Relaxed structures from a DFT study of Cu substituting for Al at the Σ5 (310)[001] symmetric tilt grain boundary in CsCl-type RuAl

They can include metastable forms and reference structures, such as a clean host or a free molecule. Learned potentials proposed many of the starting structures, and made any amorphous part.

A slab (Al77CuRu78, net moment 1.6 μB), relaxed in r2SCAN with the first 24 atoms held:
156
Lattice="8.9491 0 0 0 9.4332 0 0 0 37.64" pbc="T T F"
Al 0.002 8.624 17.707
Al 2.985 8.624 17.707
Al 5.968 8.624 17.707
Ru 1.493 3.805 18.046
Ru 4.476 3.805 18.046
Ru 7.459 3.805 18.046
Al 0.002 1.776 18.647
Al 2.985 1.776 18.647
Al 5.968 1.776 18.647
Ru 0.002 6.536 18.913
Ru 2.985 6.536 18.913
Ru 5.968 6.536 18.913
Ru 1.493 8.679 19.827
Ru 4.476 8.679 19.827
Ru 7.459 8.679 19.827
Al 0.002 4.094 20.071
Al 2.985 4.094 20.071
Al 5.968 4.094 20.071
Ru 1.493 5.921 20.908
Ru 4.476 5.921 20.908
Ru 7.459 5.921 20.908
Al 0.002 0.979 21.171
Al 2.985 0.979 21.171
Al 5.968 0.979 21.171
Ru 0.004 2.744 6.478
Ru 3.015 2.725 6.492
Ru 5.941 2.725 6.491
Ru 4.478 0.941 7.481
Ru 7.467 0.95 7.491
Ru 1.49 0.95 7.491
Al 0.003 5.388 7.609
Al 2.978 5.395 7.608
Al 5.976 5.395 7.608
Ru 1.494 3.553 8.384
Ru 4.477 3.559 8.379
Ru 7.46 3.553 8.384
Al 0.003 8.407 8.428
Al 2.979 8.403 8.437
Al 5.975 8.403 8.437
Ru 1.492 6.487 9.237
Ru 4.478 6.486 9.234
Ru 7.463 6.487 9.237
Al 0.003 1.702 9.437
Al 2.983 1.7 9.435
Al 5.971 1.7 9.435
Al 0.002 4.638 10.334
Al 2.983 4.64 10.336
Al 5.971 4.64 10.336
Ru 1.493 9.276 10.32
Ru 4.478 9.276 10.316
Ru 7.462 9.276 10.321
Ru 1.494 2.732 11.219
Ru 4.477 2.733 11.215
Ru 7.46 2.732 11.219
Al 0.002 7.401 11.218
Al 2.985 7.401 11.216
Al 5.969 7.401 11.216
Al 0.002 0.844 12.197
Al 2.986 0.844 12.194
Al 5.967 0.844 12.194
Ru 1.493 5.554 12.2
Ru 4.477 5.555 12.198
Ru 7.46 5.554 12.2
Al 0.002 3.636 13.099
Al 2.986 3.637 13.097
Al 5.967 3.637 13.097
Ru 1.494 8.38 13.118
Ru 4.476 8.38 13.117
Ru 7.459 8.38 13.118
Ru 1.494 1.783 14.085
Ru 4.476 1.783 14.085
Ru 7.458 1.783 14.085
Al 0.002 6.535 14.093
Al 2.985 6.534 14.092
Al 5.967 6.534 14.092
Ru 1.493 4.601 14.954
Ru 4.476 4.601 14.954
Ru 7.459 4.601 14.954
Al 0.002 9.306 14.994
Al 2.986 9.306 14.994
Al 5.967 9.306 14.994
Al 0.002 2.809 15.983
Al 2.985 2.809 15.983
Al 5.968 2.809 15.983
Ru 1.493 7.439 16.049
Ru 4.476 7.439 16.049
Ru 7.459 7.439 16.049
Al 0.002 5.479 16.72
Al 2.985 5.479 16.72
Al 5.968 5.479 16.72
Ru 1.494 0.942 16.872
Ru 4.476 0.942 16.873
Ru 7.46 0.942 16.872
Ru 1.493 2.961 21.757
Ru 4.476 2.96 21.759
Ru 7.459 2.96 21.757
Al 0.001 7.743 21.86
Al 2.985 7.744 21.859
Al 5.967 7.744 21.859
Al 0.001 4.817 22.836
Al 2.985 4.816 22.835
Al 5.967 4.816 22.835
Ru 1.493 0.105 22.894
Ru 4.476 0.106 22.893
Ru 7.459 0.104 22.894
Ru 1.495 6.717 23.722
Ru 4.476 6.713 23.721
Ru 7.456 6.716 23.722
Al 0.002 2.026 23.755
Al 2.985 2.025 23.755
Al 5.968 2.025 23.755
Ru 1.496 3.87 24.7
Ru 4.476 3.869 24.699
Ru 7.457 3.871 24.7
Al 0.001 8.562 24.748
Al 2.99 8.564 24.746
Al 5.963 8.564 24.745
Al 0.003 5.781 25.602
Al 2.992 5.775 25.613
Al 5.961 5.776 25.613
Ru 1.496 1.04 25.651
Ru 4.477 1.042 25.656
Ru 7.458 1.041 25.651
Al 0.003 2.907 26.588
Al 2.989 2.908 26.602
Al 5.965 2.908 26.602
Ru 1.504 7.642 26.598
Ru 4.477 7.639 26.606
Ru 7.45 7.642 26.599
Al 0.004 0.086 27.531
Al 2.998 0.097 27.541
Al 5.956 0.097 27.541
Ru 1.494 4.804 27.468
Ru 4.478 4.796 27.49
Ru 7.461 4.804 27.467
Al 0.003 6.672 28.414
Ru 1.492 1.995 28.549
Ru 7.464 1.994 28.547
Al 2.997 6.643 28.454
Al 5.958 6.643 28.455
Ru 4.478 2.027 28.584
Al 0.003 3.871 29.31
Al 2.953 3.907 29.372
Al 6.003 3.906 29.371
Ru 1.5 8.521 29.46
Ru 4.478 8.536 29.498
Ru 7.456 8.521 29.456
Al 0.002 0.891 30.184
Al 2.977 0.917 30.166
Al 5.979 0.917 30.166
Ru 1.417 5.727 30.297
Ru 7.539 5.725 30.298
Ru 4.479 5.69 30.361
Al 2.94 7.454 31.162
Al 6.018 7.455 31.161
Cu 0.002 7.645 31.269
